Relaxed structures from a DFT study of an adlayer of atomic N on Al-terminated D023-ZrAl3(110)

They can include metastable forms and reference structures, such as a clean host or a free molecule. Learned potentials proposed many of the starting structures, and made any amorphous part.

A slab (Al66N15Zr18), relaxed in rev-vdW-DF2 with the first 48 atoms held:
99
Lattice="12.1265 0 0 -0.2084 12.1247 0 0 0 22.5" pbc="T T F"
Al 6.063 0 6
Al 0.993 1.01 6
Al 8.05 2.021 6
Al 2.979 3.031 6
Al 10.036 4.042 6
Al 4.966 5.052 6
Al -0.104 6.062 6
Al 6.952 7.073 6
Al 1.882 8.083 6
Al 8.938 9.094 6
Al 3.869 10.104 6
Al 10.925 11.114 6
Al 3.529 0.505 7.417
Zr 10.662 1.439 7.417
Zr 5.437 2.602 7.417
Al 0.444 3.537 7.417
Al 7.502 4.546 7.417
Zr 2.508 5.481 7.417
Zr 9.41 6.644 7.417
Al 4.416 7.579 7.417
Al 11.474 8.588 7.417
Zr 6.481 9.523 7.417
Zr 1.256 10.685 7.417
Al 8.389 11.62 7.417
Al 6.063 0 8.834
Al 0.993 1.01 8.834
Al 8.05 2.021 8.834
Al 2.979 3.031 8.834
Al 10.036 4.042 8.834
Al 4.966 5.052 8.834
Al -0.104 6.062 8.834
Al 6.952 7.073 8.834
Al 1.882 8.083 8.834
Al 8.938 9.094 8.834
Al 3.869 10.104 8.834
Al 10.925 11.114 8.834
Zr 3.451 0.581 10.25
Al 10.584 1.516 10.25
Al 5.515 2.525 10.25
Zr 0.522 3.46 10.25
Zr 7.423 4.623 10.25
Al 2.43 5.558 10.25
Al 9.488 6.567 10.25
Zr 4.495 7.502 10.25
Zr 11.396 8.665 10.25
Al 6.403 9.599 10.25
Al 1.334 10.608 10.25
Zr 8.467 11.543 10.25
Al 6.07 0.02 11.487
Al 8.097 2.006 11.494
Al 3.766 10.044 11.543
Al 10.096 4.056 11.613
Al -0.03 6.004 11.611
Al 1.907 8.072 11.594
Al 10.872 11.093 11.644
Al 1.104 1.086 11.728
Al 6.974 7.128 11.685
Al 4.981 5.015 11.751
Al 8.87 9.094 11.811
Al 3.019 3.155 11.893
Al 7.725 4.513 13.004
Al 11.605 8.265 13.007
Zr 5.774 2.423 13.071
Al 4.378 7.602 13.133
Zr 6.141 9.72 13.078
Zr 1.108 10.639 13.062
Al 3.683 0.371 13.217
Zr 11.114 1.092 13.593
Al 8.451 11.593 13.551
Zr 9.589 6.432 13.72
Al 1.175 3.043 13.943
Al 6.748 7.231 14.332
N 7.46 0.705 14.361
Al 10.684 3.781 14.373
Zr 3.26 5.338 14.446
Al 0.321 5.696 14.408
N 2.593 11.367 14.485
N 4.68 1.308 14.621
N 7.084 3.63 14.575
N 5.227 6.258 14.559
N 0.166 9.114 14.553
Al 8.445 9.09 14.637
Al 3.672 9.855 14.79
N -0.171 11.927 14.823
Al 8.236 2.227 14.857
N 9.997 2.219 14.935
N 5.435 10.399 14.895
Al 5.935 0.035 14.967
N 10.749 5.458 15.038
Al 11.061 10.404 15.028
N 9.296 10.615 14.971
N 8.393 7.351 15.125
Al 1.748 8.253 15.141
N 1.75 6.45 15.222
Al 1.631 0.402 15.294
Al 5.805 4.673 15.336
N 1.863 2.147 15.468
Al 3.605 2.494 15.485
N 4.192 4.12 15.866

A slab (Al66N15Zr18), relaxed in rev-vdW-DF2 with the first 48 atoms held:
99
Lattice="12.1265 0 0 -0.2084 12.1247 0 0 0 22.5" pbc="T T F"
Al 6.063 0 6
Al 0.993 1.01 6
Al 8.05 2.021 6
Al 2.979 3.031 6
Al 10.036 4.042 6
Al 4.966 5.052 6
Al -0.104 6.062 6
Al 6.952 7.073 6
Al 1.882 8.083 6
Al 8.938 9.094 6
Al 3.869 10.104 6
Al 10.925 11.114 6
Al 3.529 0.505 7.417
Zr 10.662 1.439 7.417
Zr 5.437 2.602 7.417
Al 0.444 3.537 7.417
Al 7.502 4.546 7.417
Zr 2.508 5.481 7.417
Zr 9.41 6.644 7.417
Al 4.416 7.579 7.417
Al 11.474 8.588 7.417
Zr 6.481 9.523 7.417
Zr 1.256 10.685 7.417
Al 8.389 11.62 7.417
Al 6.063 0 8.834
Al 0.993 1.01 8.834
Al 8.05 2.021 8.834
Al 2.979 3.031 8.834
Al 10.036 4.042 8.834
Al 4.966 5.052 8.834
Al -0.104 6.062 8.834
Al 6.952 7.073 8.834
Al 1.882 8.083 8.834
Al 8.938 9.094 8.834
Al 3.869 10.104 8.834
Al 10.925 11.114 8.834
Zr 3.451 0.581 10.25
Al 10.584 1.516 10.25
Al 5.515 2.525 10.25
Zr 0.522 3.46 10.25
Zr 7.423 4.623 10.25
Al 2.43 5.558 10.25
Al 9.488 6.567 10.25
Zr 4.495 7.502 10.25
Zr 11.396 8.665 10.25
Al 6.403 9.599 10.25
Al 1.334 10.608 10.25
Zr 8.467 11.543 10.25
Al 4.93 5.087 11.537
Al 1.889 8.064 11.502
Al 3.935 10.099 11.537
Al 6.083 0.065 11.637
Al 8.085 1.984 11.589
Al 2.966 3.056 11.631
Al 10.14 4.005 11.576
Al 12.006 6.036 11.579
Al 8.802 9.006 11.631
Al 0.859 0.963 11.856
Al 10.842 11.171 12.043
Al 6.857 7.002 12.056
Al 7.867 4.278 12.916
Zr 5.5 2.801 12.955
Al 11.55 8.515 13.049
Zr 1.548 10.466 13.021
Zr 9.656 6.512 13.165
Al 8.332 11.977 13.239
Al 4.225 7.803 13.286
Al 3.251 0.953 13.421
Zr 2.777 5.199 13.544
Zr 6.521 9.653 13.566
Al 1.029 2.93 13.758
N 5.959 7.254 13.952
N 10.026 11.258 13.977
Al 9.274 9.473 14.184
Al 6.018 0.295 14.352
Al -0.082 5.283 14.407
Al 6.028 5.351 14.548
N 3.156 8.732 14.552
N 0.259 9.322 14.608
Zr 10.617 1.496 14.662
Al 7.726 2.239 14.732
N 4.436 4.456 14.661
N 2.481 11.635 14.664
N 1.437 6.233 14.777
N 10.375 5.765 14.947
Al 1.553 8.013 14.866
N 5.447 10.756 14.925
N 2.494 2.214 14.985
Al 3.736 10.36 14.966
Al 11.535 10.911 14.996
N 5.894 1.956 15.21
N 7.859 9.069 15.193
Al 7.299 7.406 15.338
Al 4.213 2.809 15.401
Al 1.58 0.726 15.485
N 9.3 2.842 15.523
Al 9.018 4.685 15.505
N 7.452 5.656 15.739
N 11.98 0.386 15.845
